Relaxed structures: Pnma BaSi2O5(100) on P-3m1 MgAl2C2(0001)

2 cells of BaSi2O5(100) on 7 of MgAl2C2(0001), with [011] along [5-4-10]; the film is strained by +0.7% and −2.8% in the plane and +1.0% along its normal. The learned potential PET-MAD placed the film on the substrate, for up to three pairs of terminations. DFT then relaxed up to 6 Å on each side of the interface, with the rest of the substrate held and the rest of the film rigid, and the same atoms of each slab alone.

The interface (56 Al, 12 Ba, 56 C, 28 Mg, 60 O and 24 Si atoms), relaxed in r2SCAN+rVV10:
236
Lattice="-1.6831 8.7457 0 -6.7324 -5.8304 0 0 0 56" pbc="T T F"
Al -6.733 -1.94 6.907
Al -3.367 -1.94 6.907
Al -5.05 0.975 6.907
Al -1.684 0.975 6.907
Al -6.733 3.891 6.907
Al -3.367 3.891 6.907
Al -1.684 6.806 6.907
C -6.733 -3.885 7.338
C -5.05 -0.969 7.338
C -1.683 -0.969 7.338
C -6.733 1.946 7.338
C -3.367 1.946 7.338
C -5.05 4.861 7.338
C -1.683 4.861 7.338
Mg -6.732 -5.827 8.924
Mg -5.048 -2.911 8.924
Mg -6.732 0.004 8.924
Mg -3.365 0.004 8.924
Mg -5.048 2.919 8.924
Mg -1.682 2.919 8.924
Mg -3.365 5.834 8.924
C -6.732 -1.942 10.48
C -3.366 -1.942 10.48
C -5.049 0.973 10.48
C -1.682 0.973 10.48
C -6.732 3.888 10.48
C -3.365 3.888 10.48
C -1.682 6.803 10.48
Al -6.733 -3.886 10.941
Al -5.05 -0.971 10.941
Al -1.684 -0.971 10.941
Al -6.733 1.945 10.941
Al -3.367 1.945 10.941
Al -5.05 4.86 10.941
Al -1.684 4.86 10.941
Al -6.732 -1.943 12.673
Al -3.366 -1.944 12.673
Al -5.049 0.972 12.673
Al -1.683 0.972 12.673
Al -6.732 3.887 12.673
Al -3.366 3.887 12.673
Al -1.683 6.802 12.673
C -6.732 -3.887 13.137
C -5.049 -0.972 13.137
C -1.683 -0.972 13.137
C -6.732 1.944 13.137
C -3.366 1.944 13.137
C -5.049 4.859 13.137
C -1.683 4.859 13.137
Mg -5.049 -2.915 14.691
Mg -6.732 0 14.691
Mg -3.366 0 14.691
Mg 0 0 14.691
Mg -5.049 2.915 14.691
Mg -1.683 2.915 14.691
Mg -3.366 5.831 14.691
C -6.732 -1.943 16.244
C -3.366 -1.944 16.244
C -5.049 0.972 16.244
C -1.683 0.972 16.244
C -6.732 3.887 16.244
C -3.366 3.887 16.244
C -1.683 6.802 16.244
Al -6.732 -3.887 16.709
Al -5.049 -0.972 16.709
Al -1.683 -0.972 16.709
Al -6.732 1.944 16.709
Al -3.366 1.944 16.709
Al -5.049 4.859 16.709
Al -1.683 4.859 16.709
Al -6.732 -1.943 18.433
Al -3.366 -1.944 18.433
Al -5.049 0.972 18.433
Al -1.683 0.972 18.433
Al -6.732 3.887 18.433
Al -3.366 3.887 18.433
Al -1.683 6.802 18.433
C -6.732 -3.887 18.897
C -5.049 -0.972 18.897
C -1.683 -0.972 18.897
C -6.732 1.944 18.897
C -3.366 1.944 18.897
C -5.049 4.859 18.897
C -1.683 4.859 18.897
Mg -5.049 -2.915 20.451
Mg -6.732 0 20.451
Mg -3.366 0 20.451
Mg 0 0 20.451
Mg -5.049 2.915 20.451
Mg -1.683 2.915 20.451
Mg -3.366 5.831 20.451
C -6.732 -1.943 22.004
C -3.366 -1.944 22.004
C -5.049 0.972 22.004
C -1.683 0.972 22.004
C -6.732 3.887 22.004
C -3.366 3.887 22.004
C -1.683 6.802 22.004
Al -6.732 -3.887 22.469
Al -5.049 -0.972 22.469
Al -1.683 -0.972 22.469
Al -6.732 1.944 22.469
Al -3.366 1.944 22.469
Al -5.049 4.859 22.469
Al -1.683 4.859 22.469
Al -6.687 -1.962 24.134
Al -3.377 -1.972 24.176
Al -1.726 0.96 24.236
Al -6.783 3.9 24.187
Al -3.339 3.905 24.199
Al -5.027 0.987 24.267
Al -1.67 6.81 24.256
C -5.037 -0.984 24.642
C -5.059 4.853 24.629
C -1.634 4.852 24.63
C -6.763 -3.885 24.652
C -1.705 -0.994 24.696
C -6.724 1.965 24.677
C -3.361 1.981 24.72
Mg -1.471 3.054 26.108
Mg -5.14 3.186 26.087
Mg -6.621 -0.228 26.171
Mg -3.438 -0.401 26.328
Mg -0.21 0.063 26.331
Mg -3.421 5.805 26.3
Mg -5.052 -2.984 26.449
Al -3.358 1.914 27.426
C -5.016 0.858 27.601
C -3.367 3.867 27.597
C -6.758 -1.965 27.791
Al -6.681 1.832 27.754
C -1.728 0.883 27.862
C -6.787 3.828 27.886
C -1.705 6.766 27.872
C -3.451 -2.058 28.01
Al -1.712 4.816 28.173
Al -6.855 -3.843 28.421
Al -1.751 -1.107 28.478
Al -5.149 -0.979 28.499
Al -5.011 4.68 28.492
Ba -3.322 1.405 30.244
O -4.709 3.906 30.344
O -1.644 -1.04 30.401
Ba -7.525 2.615 30.406
O -7.029 -3.824 30.504
O -5.373 -0.268 30.478
O -7.372 -1.464 31.777
Si -2.15 -1.518 31.826
Si -6.161 -0.397 31.846
Si -4.867 4.457 31.823
O -3.272 -2.678 31.874
Si -0.612 2.755 31.871
O -6.876 0.992 32.395
O -2.096 2.333 32.393
O -6.254 3.841 32.409
O -2.826 -0.218 32.525
O -2.675 6.74 32.866
O -3.84 4.037 33.034
O -6.446 -3.399 33.202
O -5.27 -0.749 33.181
Si -7.986 1.207 33.599
Si -5.442 -4.56 33.731
Si -3 2.79 33.67
Si -3.879 -0.123 33.755
O -4.011 1.512 33.983
O -7.978 2.809 33.986
O -7.812 0.386 34.934
O -2.257 3.218 34.997
O -6.384 4.652 35.045
O -3.516 -0.884 35.091
Ba -6.377 -1.756 35.583
Ba -3.852 5.532 35.583
Ba -2.776 1.081 36.77
Ba -6.984 2.539 36.77
O -7.032 -3.846 37.354
O -1.407 -1.176 37.353
O -5.615 0.282 37.353
O -4.508 3.442 37.354
O -5.295 -2.132 38.378
O -2.771 5.156 38.378
Si -6.271 -3.422 38.674
Si -5.265 -0.515 38.672
Si -3.747 3.866 38.674
Si -2.74 6.773 38.672
O -3.766 -0.11 39.177
O -7.974 1.348 39.177
O -2.818 2.621 39.177
O -7.026 4.079 39.177
O -7.133 -3.024 40.005
O -6.184 -0.293 40.005
O -4.608 4.264 40.005
O -3.659 6.995 40.005
Si -2.906 -0.507 40.509
Si -7.113 0.951 40.509
Si -1.899 2.401 40.51
Si -6.107 3.858 40.51
O -1.93 0.783 40.804
O -6.138 2.241 40.804
O -4.773 -4.09 41.829
O -3.667 -0.931 41.828
O -7.875 0.527 41.828
O -2.249 3.198 41.829
Ba -6.143 -1.833 42.411
Ba -3.618 5.455 42.411
Ba -3.01 1.159 43.597
Ba -7.218 2.616 43.597
O -6.904 -3.875 44.181
O -5.485 0.254 44.182
O -4.379 3.413 44.181
O -2.961 7.542 44.182
O -7.193 -1.469 45.218
O -4.668 5.819 45.218
Si -7.253 -3.087 45.501
Si -2.037 -1.613 45.502
Si -6.245 -0.155 45.502
Si -4.729 4.201 45.501
O -2.978 -0.384 46.01
O -7.186 1.074 46.01
O -2.019 2.354 46.012
O -6.227 3.812 46.012
O -6.345 -3.331 46.837
O -5.381 -0.519 46.839
O -3.82 3.957 46.837
O -2.856 6.769 46.839
Si -5.383 -4.559 47.373
Si -3.863 -0.155 47.373
Si -8.071 1.303 47.373
Si -2.858 2.729 47.373
O -3.812 1.444 47.65
O -8.02 2.902 47.65
O -4.62 -3.999 48.636
O -3.611 -1.068 48.635
O -7.818 0.39 48.635
O -2.095 3.289 48.636
Ba -6.386 -1.744 48.995
Ba -3.862 5.544 48.995

The strained slab of Pnma BaSi2O5(100) alone (12 Ba, 60 O and 24 Si atoms), relaxed in r2SCAN+rVV10:
96
Lattice="-1.6831 8.7457 0 -6.7324 -5.8304 0 0 0 32" pbc="T T F"
Ba -3.004 1.144 6.614
Ba -7.212 2.602 6.614
O -6.957 -4.005 6.96
O -5.449 0.347 6.961
O -4.432 3.283 6.96
O -2.924 7.635 6.961
O -7.182 -1.49 7.939
O -4.658 5.798 7.939
Si -7.214 -3.091 8.222
Si -2.01 -1.67 8.223
Si -6.218 -0.212 8.223
Si -4.69 4.198 8.222
O -2.964 -0.434 8.757
O -7.172 1.024 8.757
O -1.996 2.359 8.757
O -6.204 3.817 8.757
O -6.32 -3.318 9.578
O -5.375 -0.586 9.579
O -3.796 3.97 9.578
O -2.85 6.702 9.579
Si -5.389 -4.553 10.09
Si -3.878 -0.192 10.091
Si -8.086 1.265 10.091
Si -2.864 2.735 10.09
O -3.828 1.429 10.365
O -8.036 2.887 10.365
O -3.537 -0.984 11.413
O -7.745 0.473 11.413
O -2.106 3.146 11.412
O -6.314 4.603 11.412
Ba -6.336 -1.784 11.988
Ba -3.812 5.504 11.988
Ba -2.735 1.053 13.175
Ba -6.943 2.511 13.175
O -6.992 -3.874 13.759
O -5.574 0.254 13.758
O -4.467 3.414 13.759
O -3.049 7.542 13.758
O -5.255 -2.16 14.783
O -2.73 5.128 14.783
Si -6.231 -3.45 15.079
Si -5.224 -0.543 15.077
Si -3.706 3.838 15.079
Si -2.7 6.745 15.077
O -3.726 -0.138 15.582
O -7.933 1.32 15.582
O -2.777 2.593 15.582
O -6.985 4.051 15.582
O -7.092 -3.053 16.41
O -6.143 -0.321 16.41
O -4.567 4.236 16.41
O -3.618 6.967 16.41
Si -2.865 -0.535 16.914
Si -7.073 0.923 16.914
Si -1.858 2.373 16.915
Si -6.066 3.83 16.915
O -1.889 0.755 17.209
O -6.097 2.213 17.209
O -3.627 -0.959 18.233
O -7.834 0.499 18.233
O -2.208 3.17 18.235
O -6.416 4.628 18.235
Ba -6.102 -1.861 18.816
Ba -3.578 5.427 18.816
Ba -2.969 1.131 20.003
Ba -7.177 2.588 20.003
O -6.863 -3.903 20.586
O -5.445 0.225 20.587
O -4.338 3.385 20.586
O -2.92 7.513 20.587
O -7.153 -1.497 21.623
O -4.628 5.791 21.623
Si -7.213 -3.115 21.907
Si -1.996 -1.641 21.907
Si -6.204 -0.183 21.907
Si -4.688 4.173 21.907
O -2.938 -0.412 22.415
O -7.145 1.046 22.415
O -1.978 2.326 22.417
O -6.186 3.784 22.417
O -6.304 -3.359 23.243
O -5.341 -0.547 23.244
O -3.78 3.929 23.243
O -2.816 6.741 23.244
Si -5.343 -4.587 23.778
Si -3.823 -0.183 23.779
Si -8.03 1.275 23.779
Si -2.818 2.701 23.778
O -3.772 1.416 24.055
O -7.98 2.874 24.055
O -3.57 -1.096 25.04
O -7.778 0.362 25.04
O -2.055 3.261 25.041
O -6.263 4.718 25.041
Ba -6.346 -1.772 25.401
Ba -3.821 5.516 25.401
